Relaxed structures from a DFT study of interstitial H in amorphous Ga-Zn oxide (Ga:Zn = 1:5)

They can include metastable forms and reference structures, such as a clean host or a free molecule. Learned potentials proposed many of the starting structures, and made any amorphous part.

A periodic cell (Ga12HO78Zn60, charge +1), relaxed in r2SCAN:
151
Lattice="12.4633 0 0 0 12.4633 0 0 0 12.4633" pbc="T T T"
O 2.202 4.37 0.124
O 7.278 3.249 0.192
O 7.262 7.066 0.436
O 6.42 12.462 0.625
O 2.977 11.805 0.83
O 0.208 9.149 0.947
O 5.186 9.578 0.914
Zn 0.494 4.92 0.973
O 3.224 6.983 0.998
Zn 11.923 7.324 1.051
Zn 7.246 9.029 1.083
O 4.62 2.547 1.178
Zn 2.73 2.782 1.2
O 11.864 3.387 1.189
O 10.035 7.907 1.193
Zn 10.74 9.835 1.15
Zn 7.424 1.537 1.301
Zn 4.861 11.574 1.417
Zn 10.292 0.414 1.546
Zn 9.949 3.786 1.469
Zn 6.347 5.967 1.711
Ga 4.256 8.291 1.835
O 12.215 0.601 1.938
Zn 1.715 0.191 2.036
O 9.264 1.978 2.035
Zn 1.445 9.509 2.282
O 0.442 6.307 2.429
O 10.411 11.116 2.564
Zn 2.369 6.385 2.7
O 1.956 2.013 2.796
Zn 0.019 2.399 2.766
Zn 5.4 3.038 2.909
O 10.004 5.141 2.858
O 5.558 7.492 2.866
O 7.853 9.316 2.888
Zn 9.585 7.027 2.991
O 2.867 8.517 3.035
O 6.146 4.786 3.136
O 6.895 1.7 3.175
O 1.311 11.103 3.29
O 4.691 11.456 3.37
Zn 12.008 11.889 3.532
Zn 9.509 9.831 3.721
O 3.022 5.083 3.922
Ga 6.932 8.117 3.935
Zn 5.573 0.618 3.997
Zn 8.668 2.007 3.968
O 10.816 8.194 4.091
O 11.292 2.764 4.177
Zn 12.259 6.841 4.242
O 8.09 6.772 4.268
Zn 2.924 11.241 4.317
Ga 10.498 4.391 4.466
Zn 4.791 5.422 4.541
Zn 2.712 2.108 4.582
O 4.624 2.298 4.577
Zn 7.501 4.969 4.63
Zn 3.165 8.042 4.961
Zn 5.421 10.539 5.042
O 8.872 3.706 5.131
O 1.486 7.069 5.212
O 11.957 0.203 5.34
Zn 1.777 5.009 5.434
O 2.594 0.294 5.505
O 11.558 5.446 5.544
O 3.63 9.845 5.52
O 6.679 9.101 5.551
O 9.689 10.3 5.632
O 8.879 0.949 5.692
O 4.681 7.044 5.698
Zn 12.123 2.25 5.83
O 1.476 3.088 5.777
Zn 10.205 12.111 5.751
O 5.824 12.296 5.779
O 6.013 4.49 5.878
Zn 10.721 8.535 5.995
Zn 5.583 2.669 6.317
Zn 0.974 12.29 6.501
Zn 4.136 0.31 6.701
Zn 7.387 0.273 6.835
Zn 9.086 2.653 6.84
Ga 5.808 7.953 6.799
Zn 8.21 9.813 6.807
H 8.615 7.443 7.033
Zn 1.167 7.25 7.106
O 11.008 3.006 7.327
O 9.217 8.151 7.344
O 11.94 8.221 7.419
Zn 3.13 9.911 7.385
O 4.147 2.093 7.536
O 7.232 2.143 7.521
Zn 2.203 2.55 7.505
Zn 11.799 4.88 7.471
O 1.423 5.324 7.512
Zn 5.72 5.307 7.513
O 7.011 6.776 7.602
O 1.349 10.884 7.76
O 7.314 11.076 7.897
O 0.946 1.167 8.029
O 4.104 11.46 8.093
O 2.379 8.306 8.232
O 5.2 8.933 8.219
O 4.335 5.781 8.612
Zn 0.627 9.379 8.59
Ga 5.673 10.71 8.662
Zn 11.827 2.002 8.873
Ga 2.673 5.125 8.872
Zn 10.802 7.603 8.957
Zn 2.005 12.175 9.035
O 11.487 5.762 9.2
Zn 7.971 6.865 9.215
Zn 3.915 7.64 9.214
O 10.698 0.476 9.375
Zn 7.04 2.064 9.442
O 2.526 3.37 9.365
Zn 4.067 2.034 9.506
O 8.853 2.856 10.046
O 12.378 8.517 10.124
O 3.192 0.519 10.257
O 7.379 5.383 10.301
O 9.298 7.678 10.339
O 7.785 0.406 10.43
O 2.353 6.127 10.437
Zn 0.524 6.719 10.432
Ga 9.448 1.171 10.533
O 5.545 2.679 10.477
O 5.618 10.881 10.499
O 12.1 3.038 10.577
Zn 11.525 11.983 10.832
Zn 11.16 4.724 10.869
Zn 1.552 3.234 11.008
O 4.693 7.612 10.978
O 0.955 11.471 10.952
Zn 9.306 9.42 11.095
Ga 8.211 4.057 11.272
Zn 6.132 6.406 11.318
Zn 5.202 9.326 11.453
Ga 6.961 11.678 11.533
Zn 0.266 9.715 11.568
O 10.784 10.392 11.72
Ga 2.312 0.075 11.761
Ga 3.31 5.836 12.042
O 12.162 6.07 12.045
O 7.767 10.048 11.984
O 10.469 0.831 12.067
Ga 5.474 3.281 12.203
O 9.628 4.848 12.165
O 1.565 1.696 12.312
Zn 12.044 1.964 12.349
O 5.014 5.099 12.295
Zn 9.156 6.776 12.281

A periodic cell (Ga12HO78Zn60, charge +1), relaxed in HSE06:
151
Lattice="12.4633 0 0 0 12.4633 0 0 0 12.4633" pbc="T T T"
O 2.139 4.346 0.129
O 7.248 3.248 0.182
O 7.284 7.045 0.484
O 6.42 12.451 0.627
O 2.968 11.8 0.815
O 0.231 9.154 0.932
O 5.177 9.566 0.908
Zn 0.446 4.92 0.973
O 3.268 6.918 0.988
Zn 11.945 7.337 1.044
Zn 7.234 9.048 1.107
Zn 10.761 9.83 1.149
O 4.613 2.557 1.169
Zn 2.724 2.768 1.184
O 11.845 3.376 1.193
O 10.052 7.908 1.193
Zn 7.407 1.542 1.302
Zn 4.854 11.557 1.415
Zn 9.938 3.777 1.475
Zn 10.302 0.416 1.553
Ga 4.271 8.25 1.802
O 12.219 0.597 1.946
Zn 6.55 6.042 1.906
Zn 1.713 0.197 2.025
O 9.254 1.965 2.034
Zn 1.48 9.523 2.258
O 0.451 6.31 2.423
O 10.433 11.109 2.563
Zn 2.377 6.369 2.695
O 1.956 2.014 2.789
Zn 0.018 2.392 2.763
Zn 5.399 3.051 2.895
O 10.01 5.137 2.858
O 5.586 7.55 2.874
O 7.87 9.345 2.901
Zn 9.608 7.028 2.988
O 2.879 8.487 2.993
O 6.887 1.713 3.172
O 6.144 4.785 3.19
O 1.33 11.101 3.277
O 4.7 11.469 3.369
Zn 12.029 11.879 3.531
Zn 9.53 9.846 3.733
O 3.024 5.086 3.945
Zn 5.567 0.634 4.001
Zn 8.658 2.007 3.966
Ga 6.943 8.168 3.957
O 10.813 8.188 4.105
O 11.3 2.768 4.177
O 8.047 6.757 4.177
Zn 12.271 6.848 4.241
Zn 2.936 11.25 4.312
Ga 10.506 4.388 4.459
Zn 2.713 2.116 4.576
O 4.625 2.316 4.573
Zn 4.784 5.407 4.593
Zn 7.496 4.971 4.691
Zn 3.183 8.048 4.933
O 8.883 3.714 5.129
Zn 5.418 10.556 5.058
O 1.498 7.082 5.204
O 11.96 0.199 5.336
Zn 1.764 5.013 5.44
O 2.597 0.299 5.496
O 11.568 5.441 5.529
O 3.63 9.849 5.511
O 6.695 9.119 5.57
O 9.701 10.308 5.645
O 8.887 0.949 5.688
O 4.712 7.074 5.673
Zn 12.125 2.256 5.83
O 1.478 3.089 5.777
Zn 10.217 12.118 5.771
O 5.826 12.314 5.777
O 6.015 4.498 5.937
Zn 10.718 8.545 6.006
Zn 5.573 2.672 6.321
Zn 0.983 12.292 6.49
Zn 4.131 0.312 6.7
Zn 7.39 0.283 6.827
Zn 9.086 2.655 6.83
Ga 5.816 7.957 6.801
Zn 8.227 9.828 6.827
Zn 1.19 7.253 7.097
H 8.596 7.47 7.105
O 11.005 3.014 7.324
O 9.226 8.168 7.37
O 11.948 8.207 7.408
Zn 3.132 9.924 7.383
O 4.135 2.092 7.529
O 7.24 2.145 7.522
Zn 2.196 2.55 7.505
Zn 11.792 4.889 7.467
O 1.41 5.326 7.517
Zn 5.767 5.315 7.581
O 7.035 6.799 7.61
O 1.342 10.884 7.749
O 7.321 11.093 7.899
O 0.926 1.174 8.016
O 4.119 11.457 8.077
O 2.389 8.316 8.23
O 5.218 8.944 8.209
O 4.301 5.807 8.562
Zn 0.633 9.361 8.566
Ga 5.679 10.719 8.652
Zn 11.805 1.999 8.864
Ga 2.666 5.133 8.871
Zn 10.795 7.612 8.953
Zn 1.934 12.18 9.042
O 11.459 5.766 9.197
Zn 3.932 7.651 9.218
Zn 7.95 6.859 9.261
O 10.69 0.473 9.38
Zn 7.067 2.026 9.442
O 2.531 3.379 9.362
Zn 4.054 2.011 9.493
O 8.853 2.853 10.069
O 12.372 8.518 10.108
O 3.154 0.507 10.238
O 7.354 5.386 10.328
O 7.821 0.386 10.442
O 2.327 6.126 10.432
Zn 0.497 6.714 10.421
O 9.289 7.686 10.354
Ga 9.462 1.177 10.548
O 5.555 2.566 10.473
O 5.62 10.916 10.481
O 12.09 3.033 10.573
Zn 11.503 11.967 10.835
Zn 11.142 4.718 10.861
O 0.938 11.468 10.941
Zn 1.54 3.213 10.992
O 4.753 7.65 10.951
Zn 9.275 9.434 11.097
Ga 8.19 4.057 11.279
Zn 6.103 6.38 11.413
Zn 5.249 9.352 11.441
Ga 6.953 11.689 11.531
Zn 0.255 9.71 11.551
Ga 2.303 0.059 11.748
O 10.77 10.38 11.718
Ga 3.252 5.774 12.03
O 12.136 6.073 12.039
O 7.721 10.033 11.973
O 10.482 0.823 12.071
O 4.911 5.005 12.088
Ga 5.455 3.243 12.165
O 9.611 4.838 12.164
O 1.56 1.676 12.301
Zn 12.045 1.969 12.348
Zn 9.178 6.775 12.279

A periodic cell (Ga12HO78Zn60, charge +1), relaxed in r2SCAN:
151
Lattice="12.4633 0 0 0 12.4633 0 0 0 12.4633" pbc="T T T"
O 7.315 3.267 0.148
O 2.245 4.423 0.122
O 7.26 7.055 0.395
O 6.369 0.035 0.608
Zn 0.513 4.954 0.949
O 5.23 9.559 0.943
O 2.949 11.804 0.854
O 3.282 6.99 1.021
Zn 11.947 7.365 1.024
O 10.074 7.948 1.048
O 0.238 9.188 0.952
Zn 7.304 8.971 1.102
O 4.633 2.582 1.161
Zn 2.747 2.837 1.208
O 11.842 3.446 1.177
Zn 10.723 9.878 1.164
Zn 7.423 1.556 1.273
Zn 9.91 3.819 1.438
Zn 4.85 11.576 1.42
Zn 10.298 0.421 1.566
Zn 6.281 5.909 1.604
Ga 4.31 8.281 1.893
O 12.197 0.655 2.004
Zn 1.699 0.234 2.058
O 9.267 1.989 2.059
Zn 1.508 9.594 2.24
O 0.405 6.335 2.443
O 10.417 11.099 2.628
Zn 0.033 2.475 2.747
Zn 2.335 6.405 2.675
O 1.972 2.049 2.794
O 9.814 5.199 2.812
Zn 9.492 7.118 2.794
Zn 5.392 3.034 2.916
O 5.628 7.458 2.89
O 8.115 8.943 2.877
O 2.88 8.542 3.034
O 6.865 1.67 3.14
O 6.158 4.788 3.11
O 1.314 11.139 3.316
O 4.698 11.417 3.373
Zn 12.004 11.917 3.571
O 3.031 5.09 3.866
Zn 9.633 9.778 3.891
Zn 5.562 0.588 3.996
Zn 8.606 1.953 3.964
Ga 6.985 8.025 4.01
O 11.491 3.079 4.207
O 10.627 8.032 4.17
Zn 12.206 6.942 4.251
Zn 2.935 11.255 4.341
Ga 10.372 4.483 4.42
Zn 4.792 5.452 4.502
Zn 2.717 2.097 4.588
O 4.627 2.264 4.566
O 8.126 6.705 4.596
Zn 7.434 4.886 4.654
Zn 3.139 8.064 4.945
O 8.838 3.641 5.096
Zn 5.44 10.512 5.068
O 1.445 7.02 5.175
O 11.953 0.302 5.359
Zn 1.87 4.999 5.42
O 2.611 0.303 5.538
O 6.688 9.081 5.532
O 3.62 9.851 5.539
O 8.898 0.945 5.678
O 11.075 5.697 5.673
O 4.618 7.045 5.675
O 9.67 10.334 5.723
Zn 12.129 2.321 5.839
O 1.521 3.114 5.796
Zn 9.681 7.201 5.801
Zn 10.227 12.092 5.788
O 5.835 12.28 5.783
O 5.931 4.441 5.86
Zn 5.596 2.608 6.318
Zn 0.968 12.329 6.516
Zn 4.161 0.288 6.737
H 11.609 8.813 6.654
Zn 7.441 0.171 6.815
Zn 9.078 2.622 6.833
Ga 5.799 7.937 6.761
Zn 8.441 9.632 7.015
Zn 1.255 7.281 7.073
O 10.998 3.048 7.329
O 12.053 8.348 7.377
Zn 3.207 9.939 7.424
O 7.23 2.068 7.504
Zn 2.221 2.538 7.513
Zn 11.707 4.934 7.492
Zn 5.644 5.263 7.5
O 1.337 5.354 7.487
O 9.295 7.955 7.549
O 4.152 2.08 7.554
O 6.868 6.72 7.587
O 1.424 10.934 7.768
O 7.381 10.976 7.885
O 0.938 1.189 8.052
O 2.382 8.326 8.244
O 5.157 8.926 8.181
O 4.195 11.473 8.155
O 4.238 5.751 8.57
Zn 0.73 9.46 8.662
Ga 5.75 10.655 8.678
Zn 11.82 2.043 8.88
Ga 2.579 5.129 8.867
Zn 10.762 7.717 8.921
Zn 8.132 6.918 8.964
Zn 2.019 12.23 9.065
O 11.475 5.87 9.194
Zn 3.941 7.606 9.175
O 10.704 0.509 9.385
Zn 7.034 2.03 9.424
O 2.498 3.373 9.366
Zn 4.071 2.064 9.52
O 8.843 2.839 10.005
O 12.356 8.577 10.096
O 7.494 5.458 10.203
O 3.221 0.544 10.297
O 7.777 0.387 10.449
O 2.32 6.141 10.434
Zn 0.509 6.78 10.411
O 9.272 7.748 10.366
Ga 9.433 1.171 10.542
O 5.563 2.732 10.451
O 5.737 10.731 10.527
O 12.108 3.1 10.567
Zn 11.544 12.031 10.837
Zn 11.17 4.79 10.851
O 0.974 11.503 10.942
Zn 1.561 3.28 11.034
O 4.651 7.531 10.983
Zn 9.343 9.45 11.146
Ga 8.225 4.088 11.196
Zn 6.204 6.404 11.208
Zn 5.167 9.242 11.499
Zn 0.255 9.752 11.576
Ga 6.991 11.649 11.581
O 10.821 10.458 11.742
Ga 2.308 0.11 11.786
Ga 3.373 5.911 12.004
O 12.191 6.104 12.032
O 10.466 0.872 12.083
O 9.636 4.859 12.124
Ga 5.504 3.299 12.19
Zn 9.146 6.796 12.16
O 7.922 10.156 12.177
O 1.546 1.728 12.332
Zn 12.018 2.033 12.329
O 5.08 5.133 12.292

A periodic cell (Ga12HO78Zn60, charge +1), relaxed in HSE06:
151
Lattice="12.4633 0 0 0 12.4633 0 0 0 12.4633" pbc="T T T"
O 7.305 3.271 0.139
O 2.237 4.42 0.123
O 7.262 7.048 0.396
O 6.363 0.031 0.604
O 2.94 11.811 0.843
Zn 0.504 4.955 0.946
O 0.251 9.187 0.945
O 5.209 9.557 0.933
O 3.291 6.977 1.018
Zn 11.96 7.367 1.019
O 10.084 7.939 1.056
Zn 7.293 8.966 1.11
O 4.635 2.596 1.155
Zn 2.748 2.829 1.199
O 11.836 3.447 1.182
Zn 10.734 9.865 1.164
Zn 7.411 1.557 1.272
Zn 9.908 3.821 1.445
Zn 4.843 11.571 1.419
Zn 10.305 0.422 1.571
Zn 6.271 5.912 1.613
Ga 4.31 8.273 1.883
O 12.197 0.656 2.016
Zn 1.694 0.241 2.054
O 9.26 1.981 2.057
Zn 1.52 9.601 2.234
O 0.411 6.335 2.441
O 10.431 11.091 2.627
Zn 0.031 2.475 2.749
Zn 2.339 6.405 2.681
O 1.972 2.053 2.79
O 9.813 5.197 2.822
Zn 9.501 7.12 2.806
Zn 5.397 3.038 2.915
O 5.651 7.481 2.86
O 8.121 8.942 2.881
O 2.885 8.533 3.02
O 6.86 1.671 3.137
O 6.151 4.796 3.124
O 1.327 11.141 3.309
O 4.702 11.426 3.372
Zn 12.016 11.907 3.572
O 3.033 5.095 3.879
Zn 9.636 9.781 3.894
Zn 5.559 0.595 4.006
Zn 8.596 1.95 3.962
Ga 6.99 8.027 4.008
O 11.5 3.09 4.213
Zn 12.211 6.944 4.25
O 10.634 8.035 4.176
Zn 2.943 11.258 4.342
Ga 10.37 4.479 4.423
Zn 4.788 5.432 4.531
Zn 2.717 2.096 4.587
O 4.627 2.271 4.566
O 8.123 6.709 4.6
Zn 7.43 4.891 4.664
Zn 3.151 8.069 4.938
O 8.836 3.641 5.09
Zn 5.44 10.517 5.071
O 1.451 7.025 5.171
O 11.955 0.295 5.36
Zn 1.867 4.998 5.424
O 2.616 0.303 5.539
O 6.689 9.084 5.519
O 3.62 9.855 5.538
O 4.647 7.062 5.646
O 8.896 0.943 5.68
O 11.072 5.692 5.669
O 9.686 10.341 5.724
Zn 12.13 2.323 5.841
O 1.525 3.112 5.8
Zn 9.687 7.197 5.801
Zn 10.232 12.102 5.807
O 5.838 12.284 5.784
O 5.937 4.44 5.886
Zn 5.584 2.608 6.325
Zn 0.976 12.328 6.511
Zn 4.161 0.279 6.747
Ga 5.812 7.94 6.748
H 11.615 8.819 6.651
Zn 7.437 0.173 6.819
Zn 9.066 2.622 6.823
Zn 8.471 9.642 7.023
Zn 1.259 7.277 7.067
O 10.989 3.053 7.328
O 12.057 8.349 7.366
Zn 3.214 9.951 7.428
O 7.228 2.064 7.515
Zn 2.217 2.53 7.516
Zn 11.701 4.936 7.493
Zn 5.684 5.268 7.533
O 1.332 5.354 7.491
O 4.144 2.072 7.556
O 6.879 6.736 7.589
O 9.307 7.955 7.552
O 1.425 10.938 7.77
O 7.398 10.974 7.891
O 0.913 1.196 8.045
O 2.393 8.327 8.229
O 5.176 8.921 8.169
O 4.226 11.46 8.151
O 4.22 5.756 8.526
Zn 0.743 9.443 8.64
Ga 5.767 10.642 8.672
Zn 11.794 2.043 8.879
Ga 2.578 5.129 8.863
Zn 10.772 7.722 8.927
Zn 8.145 6.915 8.968
Zn 1.943 12.244 9.085
O 11.471 5.872 9.195
Zn 3.957 7.603 9.155
O 10.689 0.506 9.393
Zn 7.038 2.02 9.438
O 2.498 3.378 9.362
Zn 4.06 2.052 9.52
O 8.837 2.835 10.024
O 12.374 8.578 10.089
O 7.482 5.456 10.202
O 3.197 0.534 10.285
O 2.32 6.125 10.433
Zn 0.51 6.777 10.411
O 9.274 7.754 10.371
O 7.783 0.383 10.465
O 5.553 2.721 10.451
O 5.752 10.723 10.518
Ga 9.43 1.171 10.554
O 12.106 3.1 10.568
Zn 11.519 12.021 10.846
Zn 11.167 4.792 10.851
O 0.958 11.514 10.941
Zn 1.556 3.282 11.028
O 4.651 7.538 10.968
Zn 9.322 9.458 11.149
Ga 8.217 4.094 11.197
Zn 6.198 6.407 11.225
Zn 5.141 9.252 11.492
Zn 0.251 9.753 11.569
Ga 6.984 11.643 11.584
O 10.817 10.443 11.741
Ga 2.301 0.111 11.781
Ga 3.364 5.9 12.004
O 12.19 6.103 12.029
O 10.472 0.87 12.084
O 9.628 4.857 12.119
Ga 5.499 3.301 12.181
Zn 9.148 6.797 12.165
O 7.911 10.156 12.186
O 1.544 1.726 12.325
Zn 12.017 2.045 12.328
O 5.068 5.129 12.281

A periodic cell (Ga12HO78Zn60, charge +1), relaxed in r2SCAN:
151
Lattice="12.4633 0 0 0 12.4633 0 0 0 12.4633" pbc="T T T"
O 7.258 3.271 0.092
O 2.121 4.348 0.135
O 7.263 6.958 0.49
O 6.4 0.014 0.627
O 5.148 9.598 0.848
O 0.207 9.201 0.922
O 2.927 11.768 0.893
Zn 0.435 4.951 1.005
O 3.316 6.836 0.994
Zn 11.949 7.359 1.042
Zn 7.178 8.971 1.121
O 4.611 2.601 1.18
Zn 2.715 2.777 1.176
O 11.841 3.385 1.167
O 10.057 7.923 1.226
Zn 10.727 9.846 1.178
Zn 7.398 1.582 1.283
Zn 9.911 3.793 1.404
Zn 4.864 11.531 1.439
Zn 10.3 0.432 1.562
Ga 4.264 8.25 1.732
O 12.223 0.589 1.954
O 9.24 1.99 1.992
Zn 1.717 0.196 2.136
Zn 6.65 6.064 2.077
Zn 1.483 9.561 2.23
O 0.467 6.351 2.431
O 10.407 11.121 2.595
Zn 12.453 2.402 2.749
Zn 2.407 6.333 2.731
O 1.94 2.042 2.784
O 10.04 5.142 2.808
O 5.624 7.647 2.793
Zn 5.38 3.094 2.916
O 2.875 8.504 2.93
O 7.875 9.362 2.882
Zn 9.596 7.027 2.989
O 6.887 1.751 3.165
O 6.077 4.807 3.327
O 1.294 11.091 3.331
O 4.699 11.501 3.381
Zn 11.991 11.886 3.569
Zn 9.513 9.832 3.786
Zn 5.577 0.669 4.011
Zn 8.677 2.056 3.952
O 2.994 4.997 3.975
O 7.952 6.708 4.024
Ga 6.923 8.212 3.977
O 11.199 2.72 4.125
O 10.719 8.145 4.218
Zn 12.257 6.931 4.259
Zn 2.931 11.277 4.322
Ga 10.504 4.401 4.425
Zn 2.713 2.171 4.574
O 4.626 2.351 4.617
Zn 4.709 5.336 4.793
Zn 7.423 5.011 4.855
Zn 3.175 8.101 4.861
O 1.524 7.086 5.138
Zn 5.444 10.547 5.054
O 8.881 3.769 5.159
O 11.921 0.198 5.383
Zn 1.625 4.98 5.384
O 2.557 0.336 5.484
O 11.694 5.357 5.475
O 4.703 7.139 5.545
O 3.631 9.884 5.499
O 6.706 9.128 5.597
O 8.885 0.976 5.67
O 9.622 10.283 5.694
Zn 12.042 2.233 5.782
O 1.395 3.037 5.763
Zn 10.162 12.075 5.783
O 5.792 12.318 5.785
O 6.012 4.572 6.18
Zn 10.576 8.491 6.16
Zn 5.56 2.732 6.374
Zn 0.969 12.307 6.518
Zn 4.098 0.326 6.67
Zn 7.39 0.277 6.785
Zn 9.086 2.665 6.842
Ga 5.776 7.904 6.78
Zn 1.278 7.213 7.047
Zn 8.241 9.73 7.025
O 11.021 3.003 7.326
O 12.036 8.112 7.33
Zn 3.144 9.877 7.366
O 4.089 2.094 7.527
O 7.23 2.136 7.52
Zn 2.146 2.572 7.483
Zn 11.811 4.9 7.469
O 1.433 5.272 7.495
O 6.996 6.845 7.595
O 1.344 10.848 7.714
O 9.342 8.338 7.776
O 7.272 11.127 7.904
O 1.022 1.124 8.144
Zn 6.093 5.21 8.053
O 5.141 9.002 8.136
O 4.018 11.518 8.122
O 2.41 8.278 8.237
O 4.341 5.807 8.483
Zn 0.624 9.313 8.493
Ga 5.628 10.752 8.609
Ga 2.72 5.133 8.833
Zn 11.841 1.999 8.859
Zn 8.173 7.129 9.006
Zn 10.815 7.674 8.953
Zn 1.991 12.093 9.046
O 11.478 5.792 9.186
Zn 3.972 7.631 9.21
O 10.718 0.48 9.369
Zn 7.076 1.936 9.425
O 2.539 3.369 9.377
Zn 4.058 2.114 9.454
O 8.848 2.827 9.998
O 7.306 5.343 10.013
O 12.375 8.521 10.079
O 3.35 0.344 10.385
O 7.868 0.337 10.437
O 2.336 6.111 10.408
Zn 0.508 6.705 10.392
H 4.13 12.188 10.374
Ga 9.487 1.188 10.543
O 5.555 2.343 10.519
O 9.276 7.627 10.502
O 5.48 11.067 10.461
O 12.072 3.068 10.555
Zn 11.117 4.765 10.838
Zn 11.485 11.944 10.816
O 4.866 7.669 10.899
O 0.954 11.464 10.896
Zn 1.495 3.323 10.987
Ga 8.152 4.099 11.13
Zn 9.224 9.412 11.117
Zn 6.187 6.339 11.308
Zn 5.433 9.354 11.381
Zn 0.201 9.686 11.53
Ga 6.918 11.716 11.526
O 10.715 10.387 11.728
O 4.895 4.941 11.814
Ga 2.21 0.009 11.854
O 7.545 9.954 11.871
Ga 3.268 5.742 12.001
O 12.142 6.09 12.037
O 10.505 0.822 12.07
Ga 5.454 3.22 12.139
O 9.566 4.834 12.093
O 1.577 1.689 12.213
Zn 12.047 1.991 12.313
Zn 9.171 6.774 12.317

A periodic cell (Ga12HO78Zn60, charge +1), relaxed in HSE06:
151
Lattice="12.4633 0 0 0 12.4633 0 0 0 12.4633" pbc="T T T"
O 7.259 3.269 0.118
O 2.129 4.349 0.149
O 7.274 7.028 0.502
O 6.407 0.012 0.628
O 0.219 9.201 0.919
O 5.164 9.589 0.873
O 2.936 11.773 0.873
Zn 0.435 4.953 1.005
O 3.301 6.871 0.98
Zn 11.947 7.365 1.03
Zn 7.213 9.015 1.108
O 4.616 2.594 1.155
Zn 2.725 2.775 1.181
O 11.863 3.377 1.187
O 10.06 7.927 1.22
Zn 10.74 9.84 1.182
Zn 7.404 1.584 1.293
Zn 9.939 3.783 1.444
Zn 4.869 11.53 1.438
Zn 10.312 0.418 1.566
Ga 4.27 8.249 1.748
O 12.226 0.575 1.962
O 9.253 1.97 2.011
Zn 6.653 6.103 2.046
Zn 1.717 0.185 2.119
Zn 1.485 9.553 2.236
O 0.444 6.358 2.429
O 10.419 11.106 2.61
Zn 2.378 6.367 2.709
O 1.95 2.021 2.778
Zn 0.003 2.384 2.755
O 10.046 5.131 2.841
Zn 5.386 3.063 2.897
O 5.58 7.626 2.852
O 2.875 8.498 2.94
O 7.876 9.385 2.884
Zn 9.615 7.018 2.973
O 6.895 1.733 3.173
O 6.083 4.792 3.233
O 1.311 11.088 3.326
O 4.703 11.485 3.381
Zn 12.006 11.872 3.574
Zn 9.521 9.829 3.807
O 2.975 5.023 3.934
Ga 6.937 8.217 3.949
Zn 5.582 0.645 4.008
Zn 8.684 2.018 3.96
O 7.944 6.704 3.966
O 11.232 2.721 4.141
O 10.711 8.134 4.225
Zn 12.252 6.917 4.267
Zn 2.94 11.254 4.33
Ga 10.517 4.384 4.442
Zn 2.705 2.135 4.571
O 4.615 2.309 4.577
Zn 4.718 5.381 4.645
Zn 7.449 4.968 4.73
Zn 3.184 8.083 4.878
O 8.886 3.747 5.142
O 1.519 7.08 5.147
Zn 5.447 10.553 5.057
O 11.924 0.183 5.389
Zn 1.647 4.979 5.379
O 2.563 0.312 5.493
O 11.675 5.362 5.492
O 3.643 9.868 5.51
O 4.675 7.094 5.62
O 6.708 9.122 5.567
O 8.896 0.951 5.686
O 9.627 10.269 5.721
Zn 12.058 2.232 5.798
O 1.415 3.038 5.761
Zn 10.178 12.058 5.817
O 5.796 12.321 5.796
O 5.986 4.503 5.988
Zn 10.554 8.448 6.168
Zn 5.566 2.673 6.323
Zn 0.971 12.292 6.52
Zn 4.096 0.315 6.684
Zn 7.396 0.267 6.804
Zn 9.081 2.657 6.828
Ga 5.79 7.952 6.76
Zn 1.261 7.207 7.049
Zn 8.268 9.711 7.066
O 11.016 3.001 7.329
O 12.022 8.111 7.342
Zn 3.145 9.885 7.378
O 4.097 2.099 7.517
O 7.229 2.133 7.515
Zn 2.152 2.56 7.482
Zn 11.796 4.904 7.479
O 1.418 5.269 7.5
O 6.945 6.827 7.597
Zn 5.84 5.292 7.685
O 1.347 10.848 7.727
O 9.306 8.254 7.758
O 7.277 11.107 7.912
O 1.005 1.128 8.133
O 5.147 9.011 8.131
O 4.03 11.513 8.132
O 2.408 8.273 8.228
Zn 0.625 9.301 8.483
O 4.293 5.78 8.56
Ga 5.633 10.749 8.619
Zn 11.829 2.001 8.867
Ga 2.661 5.129 8.862
Zn 8.159 7.002 9.03
Zn 10.797 7.678 8.97
Zn 1.951 12.104 9.06
O 11.471 5.792 9.2
Zn 3.974 7.638 9.206
O 10.703 0.487 9.38
Zn 7.09 1.998 9.432
Zn 4.065 2.136 9.446
O 2.523 3.36 9.38
O 8.85 2.85 10.047
O 12.381 8.543 10.084
O 7.442 5.449 10.196
H 4.121 12.196 10.346
O 3.35 0.354 10.369
O 7.859 0.364 10.436
O 2.31 6.099 10.431
Zn 0.492 6.729 10.401
O 5.556 2.403 10.506
O 9.305 7.671 10.49
O 5.479 11.076 10.464
Ga 9.479 1.2 10.554
O 12.077 3.068 10.565
Zn 11.474 11.956 10.828
Zn 11.127 4.768 10.855
O 4.854 7.701 10.896
O 0.954 11.489 10.896
Zn 1.499 3.318 11.004
Zn 9.225 9.443 11.104
Ga 8.195 4.118 11.208
Zn 6.171 6.374 11.326
Zn 5.421 9.375 11.403
Zn 0.206 9.707 11.533
Ga 6.913 11.739 11.517
O 10.722 10.402 11.739
Ga 2.225 0.021 11.843
O 4.9 4.973 11.864
O 7.554 9.992 11.863
Ga 3.261 5.748 12.013
O 12.157 6.091 12.042
O 10.503 0.831 12.073
Ga 5.465 3.248 12.138
O 1.58 1.685 12.218
O 9.613 4.836 12.16
Zn 12.047 2 12.319
Zn 9.163 6.789 12.281
